Relaxed structures: Fm-3m Co2MnGe(100) on P4/nmm PrOCl(001)

1 cell of Co2MnGe(100) on 1 of PrOCl(001), with [01-1] along [100]; the film is strained by +1.5% and +1.5% in the plane and −1.6% along its normal. The learned potential PET-MAD placed the film on the substrate, for up to three pairs of terminations. DFT then relaxed up to 6 Å on each side of the interface, with the rest of the substrate held and the rest of the film rigid, and the same atoms of each slab alone.

The interface (6 Cl, 10 Co, 5 Ge, 5 Mn, 6 O and 6 Pr atoms), relaxed in r2SCAN+rVV10:
38
Lattice="4.0679 0 0 0 4.0679 0 0 0 48" pbc="T T F"
Cl 2.034 0.002 7.114
Pr 0.004 2.033 8.538
O 0.006 0.001 9.768
O 2.038 2.034 9.765
Pr 2.035 0.001 10.989
Cl 0 2.034 12.362
Cl 2.034 0 14.11
Pr 0 2.034 15.439
O 0 0 16.638
O 2.034 2.034 16.638
Pr 2.034 0 17.837
Cl 0 2.034 19.166
Cl 2.034 0 20.913
Pr 0.002 2.034 22.235
O 0.002 0 23.433
O 2.036 2.034 23.433
Pr 2.036 0 24.638
Cl 0.003 2.035 25.875
Mn 0.005 2.037 28.31
Ge 2.04 0.004 28.464
Co 0.006 0.003 29.779
Co 2.039 2.038 29.778
Mn 2.04 0.004 31.203
Ge 0.005 2.037 31.19
Co 0.006 0.004 32.602
Co 2.04 2.038 32.602
Ge 2.04 0.004 33.988
Mn 0.006 2.038 33.988
Co 0.006 0.004 35.383
Co 2.04 2.038 35.383
Mn 2.04 0.004 36.777
Ge 0.006 2.038 36.777
Co 0.006 0.004 38.171
Co 2.04 2.038 38.171
Ge 2.04 0.004 39.566
Mn 0.006 2.038 39.566
Co 0.006 0.004 40.96
Co 2.04 2.038 40.96

The slab of P4/nmm PrOCl(001) alone (6 Cl, 6 O and 6 Pr atoms), relaxed in r2SCAN+rVV10:
18
Lattice="4.0679 0 0 0 4.0679 0 0 0 33.6" pbc="T T F"
Cl 2.034 0.002 7.277
Pr 0.004 2.033 8.7
O 0.006 0.001 9.93
O 2.038 2.034 9.927
Pr 2.035 0.001 11.151
Cl 0 2.034 12.524
Cl 2.034 0 14.272
Pr 0 2.034 15.601
O 0 0 16.8
O 2.034 2.034 16.8
Pr 2.034 0 17.999
Cl 0 2.034 19.328
Cl 2.034 0 21.076
Pr 0.001 2.034 22.41
O 0.001 0 23.609
O 2.034 2.034 23.61
Pr 2.035 0 24.811
Cl 0 2.031 26.221

The strained slab of Fm-3m Co2MnGe(100) alone (10 Co, 5 Ge and 5 Mn atoms), relaxed in r2SCAN+rVV10:
20
Lattice="4.0679 0 0 0 4.0679 0 0 0 25.6" pbc="T T F"
Mn 0.008 2.044 6.42
Ge 2.042 0.005 6.586
Co 0.008 0.007 7.873
Co 2.042 2.04 7.873
Mn 2.042 0.006 9.31
Ge 0.008 2.04 9.31
Co 0.008 0.006 10.708
Co 2.042 2.039 10.708
Ge 2.042 0.005 12.103
Mn 0.008 2.039 12.103
Co 0.008 0.005 13.497
Co 2.042 2.039 13.497
Mn 2.042 0.005 14.891
Ge 0.008 2.039 14.891
Co 0.008 0.005 16.286
Co 2.042 2.039 16.286
Ge 2.042 0.005 17.68
Mn 0.008 2.039 17.68
Co 0.008 0.005 19.074
Co 2.042 2.039 19.074

The interface (6 Cl, 10 Co, 5 Ge, 5 Mn, 6 O and 6 Pr atoms), relaxed in r2SCAN+rVV10:
38
Lattice="4.0679 0 0 0 4.0679 0 0 0 48" pbc="T T F"
Cl 2.034 0.002 7.334
Pr 0.004 2.033 8.757
O 0.006 0.001 9.987
O 2.038 2.034 9.984
Pr 2.035 0.001 11.208
Cl 0 2.034 12.581
Cl 2.034 0 14.329
Pr 0 2.034 15.658
O 0 0 16.857
O 2.034 2.034 16.857
Pr 2.034 0 18.056
Cl 0 2.034 19.385
Cl 2.034 0 21.133
Pr 4.067 2.035 22.465
O 4.066 0 23.669
O 2.031 2.033 23.668
Pr 2.032 4.066 24.866
Cl 4.053 2.034 26.209
Co 1.102 0.774 28.07
Co 2.893 3.178 28.105
Mn 3.054 1.033 29.549
Ge 0.953 2.96 29.552
Co 0.998 0.971 30.94
Co 3.023 3.039 30.941
Mn 0.991 3.014 32.343
Ge 3.024 0.987 32.354
Co 0.988 0.981 33.75
Co 3.022 3.014 33.75
Mn 3.022 0.981 35.144
Ge 0.988 3.014 35.144
Co 0.988 0.981 36.538
Co 3.022 3.014 36.538
Ge 3.022 0.981 37.933
Mn 0.988 3.014 37.933
Co 0.988 0.981 39.327
Co 3.022 3.014 39.327
Mn 3.022 0.981 40.721
Ge 0.988 3.014 40.721

The strained slab of Fm-3m Co2MnGe(100) alone (10 Co, 5 Ge and 5 Mn atoms), relaxed in r2SCAN+rVV10:
20
Lattice="4.0679 0 0 0 4.0679 0 0 0 25.6" pbc="T T F"
Co 1.159 1.131 6.395
Co 3.192 3.165 6.395
Mn 3.193 1.131 7.917
Ge 1.159 3.165 7.897
Co 1.159 1.131 9.309
Co 3.192 3.165 9.309
Ge 3.193 1.131 10.703
Mn 1.159 3.165 10.703
Co 1.159 1.131 12.103
Co 3.193 3.165 12.103
Mn 3.193 1.131 13.497
Ge 1.159 3.165 13.497
Co 1.159 1.131 14.891
Co 3.193 3.165 14.891
Ge 3.193 1.131 16.286
Mn 1.159 3.165 16.286
Co 1.159 1.131 17.68
Co 3.193 3.165 17.68
Mn 3.193 1.131 19.074
Ge 1.159 3.165 19.074
